Relaxed structures from a DFT study of AlH2 adsorbed on Cu(111)

They can include metastable forms and reference structures, such as a clean host or a free molecule. Learned potentials proposed many of the starting structures, and made any amorphous part.

A slab (AlCu64H2), relaxed in rev-vdW-DF2 with the first 32 atoms held:
67
Lattice="10.2041 0 0 -5.102 8.837 0 0 0 22.5" pbc="T T F"
Cu 1.276 0.736 6
Cu 3.826 0.736 6
Cu 6.378 0.736 6
Cu 8.929 0.736 6
Cu 0 2.946 6
Cu 2.551 2.946 6
Cu 5.102 2.946 6
Cu 7.653 2.946 6
Cu -1.276 5.155 6
Cu 1.275 5.155 6
Cu 3.826 5.155 6
Cu 6.378 5.155 6
Cu -2.551 7.364 6
Cu 0 7.364 6
Cu 2.551 7.364 6
Cu 5.102 7.364 6
Cu 0 0 8.083
Cu 2.551 0 8.083
Cu 5.102 0 8.083
Cu 7.653 0 8.083
Cu -1.276 2.209 8.083
Cu 1.275 2.209 8.083
Cu 3.826 2.209 8.083
Cu 6.378 2.209 8.083
Cu -2.551 4.418 8.083
Cu 0 4.418 8.083
Cu 2.551 4.418 8.083
Cu 5.102 4.418 8.083
Cu -3.827 6.628 8.083
Cu -1.276 6.628 8.083
Cu 1.276 6.628 8.083
Cu 3.826 6.628 8.083
Cu -0.038 1.492 10.148
Cu 6.342 3.704 10.148
Cu 2.516 5.915 10.148
Cu 5.069 5.916 10.13
Cu -3.864 8.117 10.13
Cu -1.312 8.12 10.148
Cu 2.518 1.489 10.152
Cu 5.067 1.493 10.153
Cu 7.616 1.494 10.153
Cu -1.313 3.716 10.172
Cu 1.241 3.702 10.153
Cu 3.796 3.703 10.152
Cu -2.567 5.901 10.15
Cu -0.048 5.907 10.172
Cu 1.238 8.122 10.153
Cu 3.797 8.117 10.157
Cu 1.232 0.762 12.21
Cu 3.782 0.767 12.222
Cu 6.331 0.763 12.222
Cu 8.884 0.758 12.213
Cu -0.024 2.942 12.203
Cu 2.52 2.963 12.219
Cu 5.054 2.969 12.222
Cu 7.59 2.962 12.214
Cu 1.267 5.177 12.203
Cu 3.783 5.18 12.21
Cu 6.293 5.179 12.192
Cu -2.614 7.425 12.192
Cu -0.046 7.411 12.214
Cu 2.51 7.392 12.213
Cu 5.064 7.386 12.238
Cu -1.261 5.147 12.301
H -1.093 5.05 13.916
Al -2.638 5.942 14.133
H -2.899 6.095 15.689

A slab (AlCu64H2), relaxed in rev-vdW-DF2 with the first 32 atoms held:
67
Lattice="10.2041 0 0 -5.102 8.837 0 0 0 22.5" pbc="T T F"
Cu 1.276 0.736 6
Cu 3.826 0.736 6
Cu 6.378 0.736 6
Cu 8.929 0.736 6
Cu 0 2.946 6
Cu 2.551 2.946 6
Cu 5.102 2.946 6
Cu 7.653 2.946 6
Cu -1.276 5.155 6
Cu 1.275 5.155 6
Cu 3.826 5.155 6
Cu 6.378 5.155 6
Cu -2.551 7.364 6
Cu 0 7.364 6
Cu 2.551 7.364 6
Cu 5.102 7.364 6
Cu 0 0 8.083
Cu 2.551 0 8.083
Cu 5.102 0 8.083
Cu 7.653 0 8.083
Cu -1.276 2.209 8.083
Cu 1.275 2.209 8.083
Cu 3.826 2.209 8.083
Cu 6.378 2.209 8.083
Cu -2.551 4.418 8.083
Cu 0 4.418 8.083
Cu 2.551 4.418 8.083
Cu 5.102 4.418 8.083
Cu -3.827 6.628 8.083
Cu -1.276 6.628 8.083
Cu 1.276 6.628 8.083
Cu 3.826 6.628 8.083
Cu -0.027 1.487 10.137
Cu 7.624 1.49 10.148
Cu 1.246 3.695 10.148
Cu 6.348 3.697 10.146
Cu -2.586 5.903 10.141
Cu -3.858 8.115 10.124
Cu 2.536 1.482 10.165
Cu 5.063 1.488 10.164
Cu -1.304 3.701 10.151
Cu 3.797 3.697 10.159
Cu -0.033 5.909 10.151
Cu 2.521 5.905 10.152
Cu 5.076 5.914 10.163
Cu -1.306 8.135 10.164
Cu 1.241 8.115 10.157
Cu 3.804 8.116 10.16
Cu 1.199 0.755 12.2
Cu 6.373 0.756 12.204
Cu 8.889 0.758 12.217
Cu -0.038 2.963 12.212
Cu 2.5 2.98 12.218
Cu 5.079 2.994 12.208
Cu 7.622 2.969 12.212
Cu -1.314 5.17 12.215
Cu 1.238 5.174 12.214
Cu 3.788 5.18 12.222
Cu 6.338 5.166 12.22
Cu -2.613 7.346 12.187
Cu -0.038 7.366 12.219
Cu 2.52 7.378 12.216
Cu 5.066 7.385 12.243
Cu 3.845 0.789 12.291
H 4.014 0.924 13.901
Al -2.607 8.823 14.13
H -2.86 8.656 15.686

A slab (AlCu64H2), relaxed in rev-vdW-DF2 with the first 32 atoms held:
67
Lattice="10.2041 0 0 -5.102 8.837 0 0 0 22.5" pbc="T T F"
Cu 1.276 0.736 6
Cu 3.826 0.736 6
Cu 6.378 0.736 6
Cu 8.929 0.736 6
Cu 0 2.946 6
Cu 2.551 2.946 6
Cu 5.102 2.946 6
Cu 7.653 2.946 6
Cu -1.276 5.155 6
Cu 1.275 5.155 6
Cu 3.826 5.155 6
Cu 6.378 5.155 6
Cu -2.551 7.364 6
Cu 0 7.364 6
Cu 2.551 7.364 6
Cu 5.102 7.364 6
Cu 0 0 8.083
Cu 2.551 0 8.083
Cu 5.102 0 8.083
Cu 7.653 0 8.083
Cu -1.276 2.209 8.083
Cu 1.275 2.209 8.083
Cu 3.826 2.209 8.083
Cu 6.378 2.209 8.083
Cu -2.551 4.418 8.083
Cu 0 4.418 8.083
Cu 2.551 4.418 8.083
Cu 5.102 4.418 8.083
Cu -3.827 6.628 8.083
Cu -1.276 6.628 8.083
Cu 1.276 6.628 8.083
Cu 3.826 6.628 8.083
Cu 2.52 1.491 10.142
Cu 1.244 3.7 10.149
Cu -3.854 8.124 10.147
Cu -1.306 8.119 10.108
Cu 3.795 8.119 10.146
Cu -0.041 1.481 10.183
Cu 5.089 1.481 10.169
Cu 7.618 1.491 10.155
Cu -1.306 3.702 10.163
Cu 3.793 3.697 10.153
Cu 6.345 3.698 10.154
Cu -2.583 5.906 10.153
Cu -0.038 5.908 10.155
Cu 2.515 5.93 10.177
Cu 5.069 5.906 10.156
Cu 1.238 8.12 10.151
Cu 3.788 0.796 12.195
Cu -0.037 2.972 12.219
Cu 2.507 2.975 12.222
Cu 5.064 2.977 12.224
Cu 7.612 2.987 12.213
Cu 1.235 5.177 12.218
Cu 3.785 5.177 12.222
Cu 6.33 5.17 12.228
Cu -2.621 7.365 12.201
Cu -0.049 7.372 12.209
Cu 5.072 7.377 12.209
Cu 1.251 0.752 12.252
Cu 6.326 0.755 12.309
Cu 8.896 0.766 12.26
Cu -1.318 5.183 12.251
Cu 2.512 7.386 12.268
H 7.648 0.029 13.189
Al -1.394 8.174 14.103
H -1.374 8.165 15.694
